Relaxed surfaces of VW4 (I4/mmm)

Miller indices refer to the conventional cell with roughly a = 3.1 Å, c = 15.7 Å. A slab's termination, or an adsorbate's site, needn't be the most stable one. Unless it was free, the lattice is the bulk crystal's, which may come from another functional.

A (110) slab (6 V and 24 W atoms), relaxed in r2SCAN:
30
Lattice="4.431 0 0 -2.2155 7.8134 0 0 0 25.8176" pbc="T T F"
W 2.216 1.528 7.439
W 0 3.101 7.421
W 2.216 4.712 7.421
W 0 6.285 7.439
V 0 0 7.482
V 2.216 0 9.59
W 0 1.529 9.586
W 2.216 3.105 9.574
W 0 4.709 9.574
W 2.216 6.285 9.586
V 0 0 11.812
W 2.216 1.525 11.807
W 0 3.105 11.804
W 2.216 4.709 11.804
W 0 6.288 11.807
V 2.216 0 14.006
W 0 1.525 14.011
W 2.216 3.105 14.013
W 0 4.709 14.013
W 2.216 6.288 14.011
V 0 0 16.227
W 2.216 1.529 16.231
W 0 3.105 16.244
W 2.216 4.709 16.244
W 0 6.285 16.231
V 2.216 0 18.336
W 0 1.528 18.379
W 2.216 3.101 18.397
W 0 4.712 18.397
W 2.216 6.285 18.379

A (105) slab (6 V and 24 W atoms), relaxed in r2SCAN:
30
Lattice="3.1332 0 0 -1.5666 11.0637 0 0 0 25.8598" pbc="T T F"
W 0 6.59 7.441
W 1.567 8.832 7.438
W 1.567 0.025 7.461
W 0 2.214 7.488
V 1.567 4.368 7.492
W 0 0.012 9.626
V 1.567 2.185 9.619
W 0 4.364 9.591
W 1.567 6.596 9.587
W 0 8.85 9.608
W 0 2.151 11.805
W 1.567 4.382 11.817
W 0 6.634 11.841
V 0 11.029 11.832
W 1.567 8.855 11.851
W 1.567 2.156 14.019
W 0 4.408 14.043
V 0 8.824 14.028
W 1.567 10.999 14.009
W 1.567 6.639 14.055
V 0 6.605 16.241
W 1.567 8.778 16.234
W 0 2.194 16.273
W 1.567 4.426 16.269
W 0 11.004 16.252
W 1.567 2.2 18.419
V 0 4.422 18.367
W 1.567 6.576 18.372
W 0 8.765 18.399
W 1.567 11.021 18.422

A (103) slab (12 V and 48 W atoms), relaxed in r2SCAN:
60
Lattice="3.1332 0 0 0 18.2359 0 0 0 30.8495" pbc="T T F"
V 0 18.061 7.606
W 1.567 16.114 8.023
W 0 7.069 8.221
W 1.567 4.929 8.513
W 0 13.978 8.492
W 0 2.775 8.956
W 1.567 11.806 8.98
W 1.567 0.517 9.479
W 0 9.609 9.463
V 1.567 7.494 10.139
V 0 16.604 10.103
W 0 5.384 10.649
W 1.567 14.49 10.608
W 1.567 3.22 11.115
W 0 12.329 11.102
W 1.567 10.153 11.63
W 0 1.048 11.651
W 0 8.003 12.218
W 1.567 17.121 12.191
V 0 14.993 12.747
V 1.567 5.878 12.776
W 0 3.772 13.302
W 1.567 12.889 13.286
W 1.567 1.619 13.821
W 0 10.735 13.803
W 0 17.663 14.337
W 1.567 8.547 14.35
W 0 6.381 14.882
W 1.567 15.502 14.863
V 1.567 4.274 15.437
V 0 13.39 15.412
W 0 2.162 15.987
W 1.567 11.283 15.967
W 1.567 0.001 16.513
W 0 9.117 16.499
W 1.567 6.928 17.047
W 0 16.045 17.028
W 1.567 13.892 17.548
W 0 4.775 17.563
V 1.567 2.671 18.103
V 0 11.786 18.073
W 1.567 9.661 18.631
W 0 0.543 18.659
W 0 7.511 19.219
W 1.567 16.616 19.199
W 1.567 5.335 19.748
W 0 14.444 19.735
W 0 3.174 20.241
W 1.567 12.28 20.2
V 1.567 1.06 20.747
V 0 10.17 20.71
W 1.567 8.055 21.387
W 0 17.147 21.37
W 0 5.858 21.869
W 1.567 14.889 21.893
W 0 12.735 22.336
W 1.567 3.686 22.357
W 1.567 10.594 22.628
W 0 1.55 22.826
V 1.567 17.839 23.243

A (001) slab (2 V and 8 W atoms), relaxed in r2SCAN with the first 4 atoms held:
10
Lattice="3.1332 0 0 0 3.1332 0 0 0 28.8437" pbc="T T F"
W 1.567 1.567 12.081
W 0 0 13.66
V 1.567 1.567 15.183
W 0 0 16.706
V 0 0 7.516
W 1.567 1.567 8.861
W 0 0 10.473
W 1.567 1.567 18.278
W 0 0 19.914
W 1.567 1.567 21.344

A (107) slab (12 V and 48 W atoms), relaxed in r2SCAN:
60
Lattice="3.1332 0 0 0 26.9301 0 0 0 25.6487" pbc="T T F"
V 0 0.155 7.554
W 1.567 2.171 7.804
W 0 15.797 7.814
W 1.567 17.838 8.112
W 0 4.368 8.18
W 0 20.061 8.508
W 1.567 6.603 8.572
W 0 8.73 8.929
W 1.567 22.206 8.863
V 0 24.289 9.181
V 1.567 10.839 9.292
W 0 12.994 9.526
W 1.567 26.536 9.509
W 1.567 15.231 9.831
W 0 1.816 9.946
W 1.567 4.032 10.325
W 0 17.492 10.279
W 1.567 19.69 10.641
W 0 6.225 10.707
V 0 21.832 10.984
V 1.567 8.365 11.058
W 1.567 23.984 11.303
W 0 10.504 11.372
W 1.567 12.707 11.7
W 0 26.182 11.718
W 1.567 1.464 12.146
W 0 14.919 12.066
W 0 3.656 12.523
W 1.567 17.113 12.451
V 0 19.274 12.793
V 1.567 5.811 12.856
W 1.567 21.429 13.126
W 0 7.972 13.198
W 0 23.62 13.503
W 1.567 10.166 13.582
W 0 12.378 13.948
W 1.567 25.832 13.93
W 0 1.101 14.346
W 1.567 14.581 14.276
V 0 16.72 14.591
V 1.567 3.253 14.664
W 1.567 18.859 14.942
W 0 5.395 15.008
W 0 21.052 15.324
W 1.567 7.593 15.37
W 1.567 23.268 15.703
W 0 9.853 15.818
W 1.567 12.091 16.123
W 0 25.479 16.14
V 0 14.245 16.357
V 1.567 0.795 16.467
W 1.567 16.354 16.719
W 0 2.879 16.786
W 1.567 5.024 17.14
W 0 18.482 17.077
W 0 7.247 17.537
W 1.567 20.716 17.469
W 1.567 9.287 17.835
W 0 22.913 17.845
V 1.567 24.93 18.095

A (112) slab (6 V and 24 W atoms), relaxed in r2SCAN:
30
Lattice="4.431 0 0 0 8.1214 0 0 0 27.0901" pbc="T T F"
W 0 4.087 7.588
W 2.216 5.507 7.953
V 0 6.933 8.372
W 2.216 0.281 8.685
W 0 1.791 9.061
W 2.216 3.294 9.415
W 0 4.846 9.956
V 2.216 6.305 10.361
W 0 7.785 10.767
W 2.216 1.168 11.173
W 0 2.709 11.621
W 2.216 4.227 12.056
V 0 5.705 12.508
W 2.216 7.17 12.907
W 0 0.569 13.332
W 2.216 2.113 13.758
W 0 3.633 14.183
V 2.216 5.098 14.582
W 0 6.577 15.034
W 2.216 8.095 15.469
W 0 1.514 15.917
W 2.216 3.019 16.323
V 0 4.498 16.729
W 2.216 5.957 17.134
W 0 7.51 17.675
W 2.216 0.891 18.029
W 0 2.401 18.405
V 2.216 3.87 18.718
W 0 5.297 19.137
W 2.216 6.716 19.502

A (1 1 10) slab (9 V and 36 W atoms), relaxed in r2SCAN:
45
Lattice="4.431 0 0 0 13.5559 0 0 0 25.0206" pbc="T T F"
W 0 5.333 7.517
W 0 8.068 7.53
V 0 2.567 7.564
W 0 10.777 7.571
W 0 13.445 7.638
W 2.216 3.549 8.639
W 2.216 6.293 8.629
V 2.216 0.858 8.706
W 2.216 9.037 8.664
W 2.216 11.763 8.697
W 0 1.771 9.926
W 0 4.502 9.92
W 0 7.251 9.955
W 0 9.976 9.98
V 0 12.657 9.952
W 2.216 2.687 11.213
W 2.216 5.427 11.234
V 2.216 10.828 11.233
W 2.216 13.514 11.213
W 2.216 8.144 11.25
W 0 0.857 12.495
W 0 3.602 12.526
W 0 6.324 12.538
V 0 9.007 12.51
W 0 11.69 12.482
W 2.216 1.771 13.808
W 2.216 4.5 13.807
V 2.216 7.186 13.788
W 2.216 9.87 13.771
W 2.216 12.587 13.787
W 0 8.038 15.04
W 0 2.687 15.094
V 0 5.357 15.068
W 0 10.763 15.066
W 0 13.512 15.101
V 2.216 3.6 16.314
W 2.216 6.251 16.324
W 2.216 0.909 16.381
W 2.216 8.977 16.357
W 2.216 11.721 16.391
W 0 4.569 17.382
W 0 7.237 17.449
V 0 1.891 17.457
W 0 9.947 17.491
W 0 12.681 17.503

A (215) slab (9 V and 36 W atoms), relaxed in r2SCAN:
45
Lattice="7.0061 0 0 -3.503 8.5627 0 0 0 25.0011" pbc="T T F"
W 3.431 0.003 7.54
W 2.749 5.065 7.533
W -2.167 6.813 7.518
V 5.539 1.712 7.565
W 0.656 3.354 7.593
W 0.691 0.617 8.642
W -0.005 5.701 8.636
W 2.087 7.447 8.625
V 2.808 2.293 8.703
W 4.911 3.981 8.658
W 4.921 1.212 9.926
V 0.027 2.893 9.934
W 4.226 6.287 9.936
W -0.685 8.04 9.927
W 2.126 4.557 9.951
W 0.011 0.044 11.208
W 2.113 1.769 11.216
V 4.217 3.454 11.225
W -0.69 5.129 11.223
W 1.414 6.854 11.216
W 4.206 0.613 12.487
W -0.702 2.344 12.484
V 1.401 4.013 12.501
W 3.504 5.682 12.517
W -1.403 7.413 12.514
W 1.388 1.171 13.785
W 3.493 2.896 13.778
V -1.415 4.572 13.776
W 0.69 6.256 13.785
W 2.791 7.981 13.793
W 0.676 3.468 15.05
W 5.582 1.738 15.065
V 2.776 5.133 15.067
W -2.118 6.813 15.076
W -0.015 8.548 15.075
W 4.897 4.044 16.343
V -0.006 5.732 16.299
W 0.715 0.578 16.376
W 2.808 2.325 16.365
W 2.111 7.408 16.359
W 2.146 4.672 17.409
V 4.269 6.313 17.436
W 4.969 1.212 17.483
W 0.054 2.96 17.469
W -0.628 8.022 17.461
